Relaxed surfaces of PtFeNi2 (P4/mmm)

Miller indices refer to the conventional cell with roughly a = 3.7 Å, c = 3.6 Å. A slab's termination, or an adsorbate's site, needn't be the most stable one. Unless it was free, the lattice is the bulk crystal's, which may come from another functional.

A (111) slab (5 Fe, 10 Ni and 5 Pt atoms, net moment 26 μB), relaxed in r2SCAN:
20
Lattice="5.1764 0 0 2.5881 4.483 0 0 0 22.6732" pbc="T T F"
Pt 0.01 0.006 7.126
Ni 2.585 0.049 7.185
Ni 1.335 2.215 7.185
Fe 3.839 2.217 7.161
Fe 1.298 0.749 9.189
Ni 3.885 0.745 9.237
Ni 2.588 2.992 9.237
Pt 5.175 2.988 9.235
Pt 2.588 1.494 11.337
Ni 5.177 1.494 11.337
Ni 3.882 3.736 11.337
Fe 6.471 3.736 11.337
Pt 0.002 0.001 13.438
Ni 6.468 2.243 13.436
Ni 5.177 4.48 13.436
Fe 3.879 2.24 13.484
Fe 1.337 0.772 15.512
Ni 3.842 0.774 15.488
Ni 2.591 2.94 15.488
Pt 5.167 2.983 15.547

A (221) slab (18 Fe, 36 Ni and 18 Pt atoms, net moment 95 μB), relaxed in r2SCAN:
72
Lattice="5.1766 0 0 0 15.5289 0 0 0 25.2012" pbc="T T F"
Pt 0 15.49 7.208
Fe 2.588 15.495 7.247
Ni 1.247 13.373 7.83
Ni 3.93 13.373 7.83
Ni 1.378 5.526 7.885
Ni 3.799 5.526 7.885
Pt 0 3.426 8.348
Fe 2.588 3.465 8.371
Pt 2.588 11.238 8.355
Fe 0 11.282 8.37
Ni 1.299 1.312 8.933
Ni 3.877 1.312 8.933
Ni 1.34 9.083 8.981
Ni 3.837 9.083 8.981
Pt 0 6.953 9.469
Fe 2.588 6.962 9.467
Fe 0 14.673 9.569
Pt 2.588 14.683 9.609
Ni 1.291 4.744 10.156
Ni 3.886 4.744 10.156
Ni 1.297 12.517 10.2
Ni 3.88 12.517 10.2
Fe 2.588 10.339 10.73
Fe 0 2.581 10.776
Pt 2.588 2.579 10.791
Pt 0 10.354 10.769
Ni 1.3 0.437 11.43
Ni 3.877 0.437 11.43
Ni 1.293 8.187 11.362
Ni 3.883 8.187 11.362
Fe 0 6.05 11.935
Pt 2.588 6.03 11.956
Pt 0 13.808 12.012
Fe 2.588 13.812 12.03
Ni 1.294 3.882 12.601
Ni 3.882 3.882 12.601
Ni 1.294 11.646 12.601
Ni 3.882 11.646 12.601
Pt 0 1.734 13.245
Fe 0 9.481 13.172
Pt 2.588 9.485 13.189
Fe 2.588 1.714 13.267
Ni 1.288 7.327 13.772
Ni 3.888 7.327 13.772
Ni 1.295 15.106 13.839
Ni 3.882 15.106 13.839
Pt 0 5.185 14.41
Fe 2.588 5.183 14.425
Pt 2.588 12.939 14.433
Fe 0 12.954 14.471
Ni 1.297 3.02 15.045
Ni 3.879 3.02 15.045
Ni 1.291 10.776 15.002
Ni 3.885 10.776 15.002
Pt 0 8.61 15.592
Fe 2.588 8.62 15.632
Fe 0 0.802 15.734
Pt 2.588 0.811 15.732
Ni 1.249 14.21 16.22
Ni 3.928 14.21 16.22
Ni 1.289 6.452 16.268
Ni 3.887 6.452 16.268
Fe 0 4.299 16.83
Fe 2.588 12.011 16.831
Pt 0 12.055 16.847
Pt 2.588 4.338 16.853
Ni 1.21 2.238 17.316
Ni 3.966 2.238 17.316
Ni 1.342 9.92 17.371
Ni 3.835 9.92 17.371
Fe 0 7.798 17.954
Pt 2.588 7.803 17.994

A (212) slab (18 Fe, 36 Ni and 18 Pt atoms, net moment 94.9 μB), relaxed in r2SCAN:
72
Lattice="5.1764 0 0 -0.0003 15.5298 0 0 0 25.2009" pbc="T T F"
Fe 1.204 1.199 7.295
Ni 3.972 1.195 7.314
Pt 2.597 14.629 7.743
Ni 2.581 6.856 7.843
Pt 5.17 6.893 7.795
Ni 0 14.659 7.8
Fe 1.247 4.774 8.392
Ni 3.927 4.758 8.415
Ni 1.332 12.494 8.419
Fe 3.843 12.488 8.394
Ni 0.001 2.641 8.904
Pt 2.583 2.654 8.851
Pt 0.004 10.369 8.932
Ni 2.585 10.41 8.985
Fe 3.875 0.425 9.532
Fe 1.301 8.235 9.485
Ni 1.309 0.446 9.562
Ni 3.873 8.228 9.556
Pt 2.579 6.063 10.199
Ni 5.174 6.077 10.184
Pt 0.002 13.806 10.189
Ni 2.59 13.806 10.183
Fe 1.294 11.626 10.744
Ni 1.293 3.885 10.762
Fe 3.877 3.885 10.759
Ni 3.889 11.637 10.781
Pt 0.002 1.724 11.371
Ni 2.588 1.736 11.359
Ni 0 9.474 11.387
Pt 2.586 9.471 11.392
Ni 1.295 7.334 12.018
Fe 3.885 7.34 12.006
Fe 1.292 15.104 12.006
Ni 3.881 15.104 11.993
Pt 0 5.177 12.6
Ni 2.589 5.177 12.6
Ni 0 12.942 12.6
Pt 2.588 12.942 12.6
Fe 1.293 3.013 13.195
Ni 3.882 3.02 13.182
Ni 1.296 10.779 13.208
Fe 3.884 10.779 13.195
Ni 0 0.88 13.814
Pt 2.591 0.882 13.809
Ni 2.589 8.617 13.842
Pt 5.175 8.629 13.83
Fe 1.3 6.468 14.442
Ni 3.884 6.469 14.439
Ni 1.288 14.246 14.42
Fe 3.883 14.257 14.457
Ni 0.004 4.276 15.017
Pt 2.598 4.291 15.002
Ni 2.586 12.077 15.018
Pt 5.175 12.077 15.012
Ni 1.304 2.125 15.645
Ni 3.869 9.908 15.639
Fe 3.876 2.118 15.716
Fe 1.302 9.929 15.669
Ni 2.592 15.473 16.216
Ni 0 7.712 16.297
Pt 5.173 15.514 16.269
Pt 2.594 7.699 16.35
Ni 1.251 5.595 16.786
Fe 3.93 5.579 16.809
Fe 1.334 13.395 16.807
Ni 3.845 13.389 16.781
Pt 0.008 3.46 17.406
Ni 2.596 3.497 17.358
Ni 0.001 11.224 17.401
Pt 2.58 11.254 17.458
Ni 1.206 9.159 17.887
Fe 3.973 9.154 17.906

A (110) slab (4 Fe, 8 Ni and 4 Pt atoms, net moment 21.2 μB), relaxed in r2SCAN with the first 8 atoms held:
16
Lattice="3.6602 0 0 0 5.1766 0 0 0 23.2791" pbc="T T F"
Fe 0 0 9.698
Pt 0 2.588 9.698
Ni 1.83 1.294 10.992
Ni 1.83 3.882 10.992
Pt 0 0 12.287
Fe 0 2.588 12.287
Ni 1.83 1.294 13.581
Ni 1.83 3.882 13.581
Pt 0 0 7.174
Fe 0 2.588 7.196
Ni 1.83 1.312 8.341
Ni 1.83 3.865 8.341
Fe 0 0 14.926
Pt 0 2.588 14.909
Ni 1.83 1.209 15.996
Ni 1.83 3.968 15.996
